Relaxed structures: Pm-3m KZnF3(110) on Cm ScAl3N4(010) [wurtzite (11-20)]

5 cells of KZnF3(110) on 2 of ScAl3N4(010), with [1-10] along [001]; the film is strained by +0.2% and −2.0% in the plane and +1.0% along its normal. The learned potential PET-MAD placed the film on the substrate, for up to three pairs of terminations. DFT then relaxed up to 6 Å on each side of the interface, with the rest of the substrate held and the rest of the film rigid, and the same atoms of each slab alone.

The interface (72 Al, 105 F, 35 K, 96 N, 24 Sc and 35 Zn atoms), relaxed in r2SCAN+rVV10:
367
Lattice="5.592 0 0 0.0007 20.2223 0 0 0 53.76" pbc="T T F"
Sc 2.716 4.989 7.149
Sc 2.717 15.1 7.149
N 4.553 9.406 7.23
N 4.553 19.517 7.23
N 4.642 4.471 7.433
N 4.642 14.582 7.433
N 2.857 1.934 7.515
N 2.779 6.927 7.51
N 2.858 12.045 7.515
N 2.779 17.038 7.51
Al 3.014 0.13 7.599
Al 4.407 7.66 7.634
Al 3.014 10.241 7.599
Al 4.408 17.771 7.634
Al 4.484 2.709 7.727
Al 4.484 12.82 7.727
N 1.727 4.414 8.844
Sc 0.026 10.06 8.825
N 1.728 14.525 8.844
Sc 0.026 20.172 8.825
Al 5.574 5.096 8.922
Al 5.574 15.207 8.922
N 0.006 2.033 9.021
Al 1.829 2.548 8.97
N 0.002 7.06 8.978
Al 1.869 7.601 8.966
N 2.005 9.515 8.963
N 0.006 12.145 9.021
Al 1.83 12.659 8.97
N 0.002 17.171 8.978
Al 1.869 17.712 8.966
N 2.005 19.626 8.963
Sc 2.772 5.04 10.502
N 4.581 9.48 10.502
Sc 2.773 15.152 10.502
N 4.581 19.592 10.502
Al 2.841 0.035 10.57
N 2.82 2.008 10.574
Al 4.686 2.615 10.611
N 4.776 4.523 10.567
N 2.784 7.117 10.589
Al 4.636 7.603 10.595
Al 2.841 10.146 10.57
N 2.82 12.119 10.574
Al 4.686 12.726 10.611
N 4.776 14.634 10.567
N 2.784 17.228 10.589
Al 4.636 17.714 10.595
Sc 0.001 -0.002 12.156
N 0.002 2.079 12.156
Al 1.863 2.544 12.156
N 1.758 4.414 12.156
Al 0.037 5.108 12.156
N 0.039 7.068 12.156
Al 1.907 7.681 12.156
N 1.998 9.583 12.156
Sc 0.002 10.11 12.156
N 0.003 12.19 12.156
Al 1.863 12.656 12.156
N 1.758 14.525 12.156
Al 0.037 15.219 12.156
N 0.04 17.179 12.156
Al 1.907 17.792 12.156
N 1.998 19.694 12.156
Al 2.833 0.052 13.756
N 2.835 2.012 13.756
Al 4.702 2.625 13.756
N 4.794 4.527 13.756
Sc 2.797 5.054 13.756
N 2.799 7.134 13.756
Al 4.659 7.6 13.756
N 4.554 9.47 13.756
Al 2.833 10.163 13.756
N 2.835 12.123 13.756
Al 4.703 12.736 13.756
N 4.794 14.639 13.756
Sc 2.798 15.165 13.756
N 2.799 17.245 13.756
Al 4.659 17.711 13.756
N 4.555 19.581 13.756
Sc 0.001 -0.002 15.357
N 0.002 2.079 15.357
Al 1.863 2.544 15.357
N 1.758 4.414 15.357
Al 0.037 5.108 15.357
N 0.039 7.068 15.357
Al 1.907 7.681 15.357
N 1.998 9.583 15.357
Sc 0.002 10.11 15.357
N 0.003 12.19 15.357
Al 1.863 12.656 15.357
N 1.758 14.525 15.357
Al 0.037 15.219 15.357
N 0.04 17.179 15.357
Al 1.907 17.792 15.357
N 1.998 19.694 15.357
Al 2.833 0.052 16.958
N 2.835 2.012 16.958
Al 4.702 2.625 16.958
N 4.794 4.527 16.958
Sc 2.797 5.054 16.958
N 2.799 7.134 16.958
Al 4.659 7.6 16.958
N 4.554 9.47 16.958
Al 2.833 10.163 16.958
N 2.835 12.123 16.958
Al 4.703 12.736 16.958
N 4.794 14.639 16.958
Sc 2.798 15.165 16.958
N 2.799 17.245 16.958
Al 4.659 17.711 16.958
N 4.555 19.581 16.958
Sc 0.001 -0.002 18.559
N 0.002 2.079 18.559
Al 1.863 2.544 18.559
N 1.758 4.414 18.559
Al 0.037 5.108 18.559
N 0.039 7.068 18.559
Al 1.907 7.681 18.559
N 1.998 9.583 18.559
Sc 0.002 10.11 18.559
N 0.003 12.19 18.559
Al 1.863 12.656 18.559
N 1.758 14.525 18.559
Al 0.037 15.219 18.559
N 0.04 17.179 18.559
Al 1.907 17.792 18.559
N 1.998 19.694 18.559
Al 4.693 2.612 20.146
N 2.804 7.118 20.143
Al 4.703 12.733 20.144
N 2.807 17.222 20.138
Al 4.66 17.713 20.145
Al 2.832 0.045 20.161
N 2.825 2.011 20.154
N 4.782 4.522 20.154
Sc 2.789 5.038 20.178
Al 4.66 7.602 20.15
N 4.566 9.48 20.183
Al 2.835 10.164 20.162
N 2.832 12.129 20.164
N 4.792 14.636 20.16
Sc 2.795 15.147 20.186
N 4.564 19.589 20.176
N 5.578 2.051 21.716
Al 1.835 2.524 21.737
N 0.039 7.058 21.729
Al 1.909 7.652 21.73
N 0.004 12.177 21.709
N 0.044 17.171 21.716
Al 1.91 17.756 21.726
N 1.759 4.407 21.812
Al 0.023 5.091 21.754
N 1.994 9.57 21.766
Sc 5.588 10.106 21.809
Al 1.854 12.657 21.757
N 1.781 14.533 21.842
Al 0.042 15.221 21.757
N 1.987 19.663 21.751
Sc 5.584 20.199 21.812
Al 2.804 0.03 23.35
N 2.803 1.981 23.336
N 4.772 4.45 23.348
N 2.834 7.055 23.307
Al 4.726 12.706 23.333
N 2.831 17.167 23.304
Al 4.672 17.676 23.335
Al 4.684 2.524 23.355
Sc 2.789 4.975 23.436
Al 4.67 7.579 23.353
N 4.535 9.459 23.436
Al 2.823 10.178 23.353
N 2.845 12.144 23.376
N 4.805 14.615 23.36
N 4.516 19.543 23.408
Sc 2.811 15.113 23.483
N 0.089 12.043 24.745
N 5.586 1.811 24.796
Al 1.691 2.417 24.826
Al 0.048 5.152 24.84
N 0.115 6.983 24.794
Al 1.816 7.633 24.762
N 0.108 17.154 24.804
Al 1.834 17.754 24.78
N 1.934 9.488 24.901
Al 1.761 12.684 24.878
Al 0.057 15.317 24.883
N 1.916 19.611 24.901
N 1.675 4.286 25.083
Sc 5.54 10.116 25.054
Sc 5.465 20.071 25.094
N 1.731 14.529 25.216
F 4.683 4.651 26.284
F 2.625 7.036 26.303
F 4.647 14.919 26.296
F 2.588 17.231 26.335
F 2.517 1.978 26.383
Zn 2.731 4.512 26.549
Zn 2.699 10.116 26.491
F 2.469 12.11 26.451
Zn 2.521 20.031 26.642
F 4.592 10.27 26.838
Zn 2.587 15.132 26.765
F 4.469 19.756 26.871
K 5.024 17.267 27.808
K 5.27 12.898 27.936
K 5.467 1.506 28.168
F 2.559 9.123 28.172
F 2.811 5.221 28.287
Zn 2.748 7.198 28.273
F 1.812 20.036 28.37
F 3.108 15.321 28.528
K 0.011 5.028 28.581
K 0.025 9.25 28.714
F 0.373 15.203 29.247
F 4.223 7.202 29.522
F 1.316 3.123 29.649
F 1.328 7.116 29.604
F 1.244 11.314 29.617
F 4.292 19.112 29.636
F 4.165 3.11 29.664
F 4.103 11.204 29.677
K 2.758 1.132 30.722
K 2.673 13.095 30.886
K 2.772 17.261 30.925
F 0.043 0.997 30.984
Zn 5.537 3.062 31.049
K 2.725 9.352 31.046
Zn 5.5 11.264 31.034
K 2.734 4.961 31.05
F 5.508 5.165 31.138
Zn 5.522 7.149 31.126
Zn 5.543 15.236 31.07
F 0.057 17.255 31.094
Zn 5.482 19.267 31.093
F 5.533 9.147 31.193
F 5.42 13.28 31.162
F 1.322 3.104 32.483
F 4.118 3.104 32.483
F 1.322 7.149 32.483
F 4.118 7.149 32.483
F 1.322 11.194 32.483
F 4.118 11.194 32.483
F 1.322 15.238 32.483
F 4.118 15.238 32.483
F 1.322 19.282 32.483
F 4.119 19.282 32.483
F 2.72 1.082 33.923
K 5.516 1.082 33.923
Zn 2.72 3.104 33.923
F 2.72 5.127 33.923
K 5.516 5.127 33.923
Zn 2.72 7.149 33.923
F 2.72 9.171 33.923
K 5.516 9.171 33.923
Zn 2.72 11.194 33.923
F 2.72 13.216 33.923
K 5.516 13.216 33.923
Zn 2.72 15.238 33.923
F 2.72 17.26 33.923
K 5.516 17.26 33.923
Zn 2.72 19.282 33.923
F 1.322 3.104 35.364
F 4.118 3.104 35.364
F 1.322 7.149 35.364
F 4.118 7.149 35.364
F 1.322 11.194 35.364
F 4.118 11.194 35.364
F 1.322 15.238 35.364
F 4.118 15.238 35.364
F 1.322 19.282 35.364
F 4.119 19.282 35.364
K 2.72 1.082 36.804
F 5.516 1.082 36.804
Zn 5.516 3.104 36.804
K 2.72 5.127 36.804
F 5.516 5.127 36.804
Zn 5.516 7.149 36.804
K 2.72 9.171 36.804
F 5.516 9.171 36.804
Zn 5.516 11.194 36.804
K 2.72 13.216 36.804
F 5.516 13.216 36.804
Zn 5.516 15.238 36.804
K 2.72 17.26 36.804
F 5.516 17.26 36.804
Zn 5.516 19.282 36.804
F 1.322 3.104 38.245
F 4.118 3.104 38.245
F 1.322 7.149 38.245
F 4.118 7.149 38.245
F 1.322 11.194 38.245
F 4.118 11.194 38.245
F 1.322 15.238 38.245
F 4.118 15.238 38.245
F 1.322 19.282 38.245
F 4.119 19.282 38.245
F 2.72 1.082 39.685
K 5.516 1.082 39.685
Zn 2.72 3.104 39.685
F 2.72 5.127 39.685
K 5.516 5.127 39.685
Zn 2.72 7.149 39.685
F 2.72 9.171 39.685
K 5.516 9.171 39.685
Zn 2.72 11.194 39.685
F 2.72 13.216 39.685
K 5.516 13.216 39.685
Zn 2.72 15.238 39.685
F 2.72 17.26 39.685
K 5.516 17.26 39.685
Zn 2.72 19.282 39.685
F 1.322 3.104 41.126
F 4.118 3.104 41.126
F 1.322 7.149 41.126
F 4.118 7.149 41.126
F 1.322 11.194 41.126
F 4.118 11.194 41.126
F 1.322 15.238 41.126
F 4.118 15.238 41.126
F 1.322 19.282 41.126
F 4.119 19.282 41.126
K 2.686 1.081 42.535
K 2.687 5.126 42.535
K 2.687 9.17 42.535
K 2.687 13.214 42.535
K 2.687 17.259 42.535
F 5.534 1.084 42.567
Zn 5.514 3.106 42.573
F 5.534 5.128 42.567
Zn 5.514 7.15 42.573
F 5.534 9.172 42.567
Zn 5.514 11.194 42.573
F 5.534 13.217 42.567
Zn 5.514 15.239 42.573
F 5.534 17.262 42.567
Zn 5.515 19.284 42.573
F 3.963 3.103 43.823
F 3.963 7.148 43.823
F 3.963 11.192 43.823
F 3.963 15.237 43.823
F 3.963 19.281 43.823
F 1.165 3.106 44.179
F 1.165 7.151 44.179
F 1.165 11.195 44.179
F 1.165 15.24 44.179
F 1.165 19.284 44.179
F 2.442 1.081 45.439
Zn 2.732 3.104 45.386
F 2.442 5.126 45.439
Zn 2.732 7.149 45.386
F 2.442 9.17 45.439
Zn 2.732 11.193 45.386
F 2.443 13.215 45.439
Zn 2.732 15.238 45.386
F 2.443 17.259 45.439
Zn 2.733 19.282 45.386
K 5.324 1.085 45.508
K 5.324 5.13 45.508
K 5.324 9.174 45.508
K 5.324 13.219 45.508
K 5.324 17.263 45.508
F 4.14 3.107 46.611
F 4.14 7.151 46.611
F 4.141 11.196 46.611
F 4.141 15.24 46.611
F 4.141 19.285 46.611

The strained slab of Pm-3m KZnF3(110) alone (105 F, 35 K and 35 Zn atoms), relaxed in r2SCAN+rVV10:
175
Lattice="5.592 0 0 0.0007 20.2223 0 0 0 33.6" pbc="T T F"
F 4.138 3.073 7
F 4.138 7.117 7
F 4.138 11.162 7
F 4.138 15.206 7
F 4.138 19.251 7
K 5.361 1.051 8.051
K 5.361 5.095 8.051
K 5.361 9.14 8.05
K 5.361 13.184 8.05
K 5.361 17.229 8.051
F 2.469 1.051 8.18
Zn 2.744 3.073 8.234
F 2.469 5.096 8.18
Zn 2.744 7.118 8.234
F 2.469 9.14 8.179
Zn 2.744 11.162 8.234
F 2.47 13.184 8.179
Zn 2.744 15.207 8.234
F 2.47 17.229 8.18
Zn 2.744 19.251 8.234
F 1.156 3.073 9.407
F 1.156 7.118 9.407
F 1.156 11.162 9.408
F 1.156 15.207 9.408
F 1.156 19.251 9.407
F 3.966 3.073 9.796
F 3.967 7.117 9.796
F 3.967 11.162 9.796
F 3.967 15.206 9.796
F 3.967 19.251 9.796
F 5.555 1.051 11.041
Zn 5.526 3.073 11.028
F 5.555 5.095 11.041
Zn 5.526 7.117 11.028
F 5.555 9.14 11.041
Zn 5.526 11.162 11.028
F 5.555 13.184 11.041
Zn 5.526 15.206 11.028
F 5.556 17.228 11.041
Zn 5.526 19.251 11.028
K 2.705 1.051 11.082
K 2.705 5.095 11.082
K 2.706 9.14 11.082
K 2.706 13.184 11.082
K 2.706 17.229 11.082
F 1.333 3.072 12.479
F 4.129 3.072 12.479
F 1.333 7.117 12.479
F 4.129 7.117 12.479
F 1.333 11.161 12.479
F 4.129 11.161 12.479
F 1.333 15.206 12.479
F 4.129 15.206 12.479
F 1.334 19.25 12.479
F 4.13 19.25 12.479
F 2.731 1.05 13.92
K 5.527 1.05 13.92
Zn 2.731 3.072 13.92
F 2.731 5.095 13.92
K 5.527 5.095 13.92
Zn 2.731 7.117 13.92
F 2.731 9.139 13.92
K 5.527 9.139 13.92
Zn 2.731 11.161 13.92
F 2.731 13.184 13.92
K 5.527 13.184 13.92
Zn 2.732 15.206 13.92
F 2.731 17.228 13.92
K 5.527 17.228 13.92
Zn 2.732 19.25 13.92
F 1.333 3.072 15.36
F 4.129 3.072 15.36
F 1.333 7.117 15.36
F 4.129 7.117 15.36
F 1.333 11.161 15.36
F 4.129 11.161 15.36
F 1.333 15.206 15.36
F 4.129 15.206 15.36
F 1.334 19.25 15.36
F 4.13 19.25 15.36
K 2.731 1.05 16.801
F 5.527 1.05 16.801
Zn 5.527 3.072 16.801
K 2.731 5.095 16.801
F 5.527 5.095 16.801
Zn 5.527 7.117 16.801
K 2.731 9.139 16.801
F 5.527 9.139 16.801
Zn 5.527 11.161 16.801
K 2.731 13.184 16.801
F 5.527 13.184 16.801
Zn 5.527 15.206 16.801
K 2.731 17.228 16.801
F 5.527 17.228 16.801
Zn 5.528 19.25 16.801
F 1.333 3.072 18.241
F 4.129 3.072 18.241
F 1.333 7.117 18.241
F 4.129 7.117 18.241
F 1.333 11.161 18.241
F 4.129 11.161 18.241
F 1.333 15.206 18.241
F 4.129 15.206 18.241
F 1.334 19.25 18.241
F 4.13 19.25 18.241
F 2.731 1.05 19.682
K 5.527 1.05 19.682
Zn 2.731 3.072 19.682
F 2.731 5.095 19.682
K 5.527 5.095 19.682
Zn 2.731 7.117 19.682
F 2.731 9.139 19.682
K 5.527 9.139 19.682
Zn 2.731 11.161 19.682
F 2.731 13.184 19.682
K 5.527 13.184 19.682
Zn 2.732 15.206 19.682
F 2.731 17.228 19.682
K 5.527 17.228 19.682
Zn 2.732 19.25 19.682
F 1.333 3.072 21.122
F 4.129 3.072 21.122
F 1.333 7.117 21.122
F 4.129 7.117 21.122
F 1.333 11.161 21.122
F 4.129 11.161 21.122
F 1.333 15.206 21.122
F 4.129 15.206 21.122
F 1.334 19.25 21.122
F 4.13 19.25 21.122
K 2.697 1.049 22.532
K 2.698 5.093 22.532
K 2.698 9.138 22.532
K 2.698 13.182 22.532
K 2.698 17.227 22.532
F 5.545 1.051 22.563
Zn 5.525 3.073 22.57
F 5.545 5.096 22.563
Zn 5.525 7.118 22.57
F 5.545 9.14 22.563
Zn 5.525 11.162 22.57
F 5.545 13.185 22.563
Zn 5.526 15.207 22.57
F 5.545 17.229 22.563
Zn 5.526 19.251 22.57
F 3.974 3.071 23.82
F 3.974 7.116 23.82
F 3.974 11.16 23.82
F 3.974 15.204 23.82
F 3.974 19.249 23.82
F 1.176 3.074 24.176
F 1.176 7.118 24.176
F 1.176 11.163 24.176
F 1.176 15.207 24.176
F 1.176 19.252 24.176
F 2.453 1.049 25.435
Zn 2.743 3.072 25.382
F 2.454 5.094 25.435
Zn 2.743 7.117 25.382
F 2.454 9.138 25.435
Zn 2.744 11.161 25.382
F 2.454 13.183 25.435
Zn 2.744 15.206 25.382
F 2.454 17.227 25.435
Zn 2.744 19.25 25.382
K 5.335 1.053 25.505
K 5.335 5.097 25.505
K 5.335 9.142 25.505
K 5.335 13.186 25.505
K 5.335 17.231 25.505
F 4.151 3.075 26.608
F 4.152 7.119 26.608
F 4.152 11.163 26.608
F 4.152 15.208 26.608
F 4.152 19.252 26.608
